Relaxed structures: InAs0.875Sb0.125/In0.5625Al0.4375As on GaSb(001)

Each layer is strained to the substrate's lattice, and an alloy is one quasirandom cell.

A superlattice of the two layers (Al11As45In37Sb3), relaxed in r2SCAN:
96
Lattice="8.6394 0 0 0 8.6394 0 0 0 35.5216" pbc="T T T"
In 0.07 4.345 0.71
In 4.243 4.347 0.724
In 4.331 8.617 0.812
In 8.628 8.615 0.763
As 2.155 4.325 2.314
Sb 6.479 4.346 2.348
As 2.149 8.632 2.304
As 6.49 8.616 2.337
In 2.167 2.153 3.834
In 6.471 2.071 3.922
In 2.157 6.486 3.857
In 6.482 6.573 3.983
As 0.021 2.146 5.378
As 4.298 2.144 5.419
As 0.031 6.495 5.442
As 4.289 6.496 5.441
In 0.017 0.03 6.934
In 0.005 4.292 6.912
In 4.318 4.315 6.947
In 4.303 0.006 6.97
As 2.142 0.025 8.465
As 6.498 0.022 8.459
As 2.142 4.297 8.465
As 6.5 4.298 8.459
In 2.075 6.494 9.932
In 2.153 2.146 10.017
In 6.488 2.159 10.033
In 6.575 6.481 9.951
As 4.306 2.133 11.544
As 0.016 2.136 11.562
As 0.019 6.512 11.567
Sb 4.312 6.495 11.56
In 0.088 4.319 13.039
In 4.221 4.215 13.126
In 0.008 0.013 13.158
In 4.319 0.092 13.209
As 2.161 0.024 14.724
As 6.483 0.041 14.716
As 2.133 4.297 14.703
Sb 6.498 4.293 14.688
In 2.187 6.474 16.22
In 2.16 2.167 16.274
In 6.452 6.564 16.27
In 6.48 2.091 16.365
As 0.004 6.517 17.721
As 0.024 2.122 17.82
As 4.317 6.406 17.817
As 4.297 2.237 17.866
Al 4.333 4.339 19.216
In 8.616 4.351 19.216
In 0.002 8.605 19.324
In 4.313 8.622 19.299
As 2.256 4.421 20.593
As 6.376 4.322 20.666
As 2.165 8.544 20.821
As 6.47 8.638 20.85
In 2.176 2.23 22.103
Al 6.461 2.215 22.061
Al 2.18 6.414 22.065
Al 6.458 6.425 22.05
As 8.632 6.357 23.335
As 4.325 6.369 23.371
As 4.443 2.26 23.491
As 8.516 2.269 23.458
Al 4.357 4.351 24.819
Al 8.6 4.35 24.807
In 4.357 8.598 24.827
In 8.595 8.596 24.82
As 2.159 4.32 26.054
As 6.48 4.435 26.173
As 2.165 0.005 26.27
As 6.468 8.535 26.392
In 2.181 2.229 27.688
In 6.463 2.23 27.689
In 2.182 6.416 27.678
Al 6.465 6.419 27.679
As 8.528 6.443 29.035
As 4.439 6.346 29.123
As 0 2.181 29.165
As 4.325 2.282 29.247
Al 4.359 4.354 30.624
In 8.599 4.357 30.638
In 4.371 8.597 30.565
In 8.584 8.59 30.571
As 2.264 4.44 31.981
As 2.16 8.516 31.992
As 6.373 4.322 32.118
As 6.475 8.637 32.171
In 2.18 2.15 33.353
Al 6.458 2.171 33.442
Al 2.184 6.488 33.385
Al 6.456 6.469 33.438
As 0.02 6.485 34.676
As 4.299 6.508 34.723
As 4.395 2.137 34.808
As 8.564 2.155 34.761
